Relaxed structures: P63/mmc Mg(0001) on R-3m NaYS2(0001)

7 cells of Mg(0001) on 4 of NaYS2(0001), with [1-540] along [1-210]; the film is strained by −4.8% and −4.8% in the plane and +2.2% along its normal. The learned potential PET-MAD placed the film on the substrate, for up to three pairs of terminations. DFT then relaxed up to 6 Å on each side of the interface, with the rest of the substrate held and the rest of the film rigid, and the same atoms of each slab alone.

The interface (Mg35Na12S24Y12), relaxed in r2SCAN+rVV10:
83
Lattice="-7.9174 0 0 3.9587 -6.8567 0 0 0 46.08" pbc="T T F"
Na -2.009 -3.445 6.91
Na -3.988 -0.017 6.91
S -3.95 -4.564 8.32
S -0.016 -4.58 8.259
S -1.995 -1.152 8.259
S -5.93 -1.136 8.32
Y -2.002 -5.727 9.838
Y 1.997 -5.706 9.772
Y -3.981 -2.298 9.838
Y 0.018 -2.277 9.772
S 0.021 -6.843 11.313
S -1.959 -3.414 11.313
S 1.956 -3.441 11.315
S -0.023 -0.012 11.315
Na -3.959 -4.571 13.09
Na 0 -4.571 13.09
Na -5.938 -1.143 13.09
Na -1.979 -1.143 13.09
S -1.979 -5.714 14.853
S 1.979 -5.714 14.853
S -3.959 -2.286 14.853
S 0 -2.286 14.853
Y -1.979 -3.428 16.368
Y 1.979 -3.428 16.368
Y -3.959 0 16.368
Y 0 0 16.368
S -3.959 -4.571 17.884
S 0 -4.571 17.884
S -5.938 -1.143 17.884
S -1.979 -1.143 17.884
Na -1.979 -5.714 19.646
Na 1.979 -5.714 19.646
Na -3.959 -2.286 19.646
Na 0 -2.286 19.646
S -1.966 -3.425 21.431
S 1.971 -3.425 21.401
S -3.961 -0.012 21.407
S 0.003 -0.019 21.406
Y -3.983 -4.589 22.919
Y 0.021 -4.591 22.919
Y -5.945 -1.152 22.915
Y -1.978 -1.125 22.928
S -1.986 -5.738 24.397
S 1.987 -5.717 24.397
S -3.982 -2.28 24.398
S 0.017 -2.304 24.545
Na 0.025 -6.828 25.864
Na -2.15 -3.519 25.878
Mg 0.757 -2.178 27.006
Mg -2.625 -6.133 28.412
Mg -4.898 -4.131 28.422
Mg -1.489 -0.247 28.452
Mg 0.225 -5.023 28.654
Mg -4.404 -1.254 28.712
Mg -1.984 -3.102 28.849
Mg 1.881 -5.488 31.225
Mg 0.173 -0.611 31.15
Mg -0.982 -6.448 31.287
Mg -3.244 -4.512 31.252
Mg -5.499 -2.56 31.266
Mg -2.664 -1.539 31.325
Mg -0.386 -3.519 31.378
Mg -2.631 -6.126 33.904
Mg 0.197 -5.146 33.904
Mg -4.893 -4.167 33.904
Mg -2.065 -3.187 33.904
Mg 0.762 -2.208 33.904
Mg -4.327 -1.228 33.904
Mg -1.5 -0.249 33.904
Mg -0.933 -6.455 36.547
Mg 1.894 -5.475 36.547
Mg -3.195 -4.496 36.547
Mg -0.368 -3.516 36.547
Mg -5.457 -2.537 36.547
Mg -2.63 -1.557 36.547
Mg 0.198 -0.578 36.547
Mg -2.631 -6.126 39.214
Mg 0.197 -5.147 39.214
Mg -4.893 -4.167 39.214
Mg -2.065 -3.188 39.214
Mg 0.762 -2.208 39.214
Mg -4.327 -1.229 39.214
Mg -1.5 -0.249 39.214

The strained slab of P63/mmc Mg(0001) alone (Mg35), relaxed in r2SCAN+rVV10:
35
Lattice="-7.9174 0 0 3.9587 -6.8567 0 0 0 24" pbc="T T F"
Mg -2.646 -6.197 6.673
Mg 0.182 -5.217 6.673
Mg -4.908 -4.237 6.672
Mg -2.081 -3.258 6.675
Mg 0.747 -2.278 6.672
Mg -4.343 -1.299 6.673
Mg -1.515 -0.319 6.673
Mg -0.987 -6.493 9.371
Mg 1.841 -5.514 9.371
Mg -3.249 -4.535 9.371
Mg -0.421 -3.555 9.371
Mg -5.511 -2.575 9.37
Mg -2.683 -1.596 9.371
Mg 0.145 -0.616 9.37
Mg -2.659 -6.175 11.995
Mg 0.169 -5.196 11.995
Mg -4.921 -4.216 11.995
Mg -2.094 -3.236 11.995
Mg 0.734 -2.257 11.995
Mg -4.356 -1.277 11.995
Mg -1.528 -0.298 11.995
Mg -0.961 -6.504 14.638
Mg 1.866 -5.525 14.638
Mg -3.224 -4.545 14.638
Mg -0.396 -3.566 14.638
Mg -5.486 -2.586 14.638
Mg -2.658 -1.607 14.638
Mg 0.17 -0.627 14.638
Mg -2.659 -6.176 17.305
Mg 0.169 -5.196 17.305
Mg -4.921 -4.216 17.305
Mg -2.093 -3.237 17.305
Mg 0.734 -2.257 17.305
Mg -4.356 -1.278 17.305
Mg -1.528 -0.298 17.305
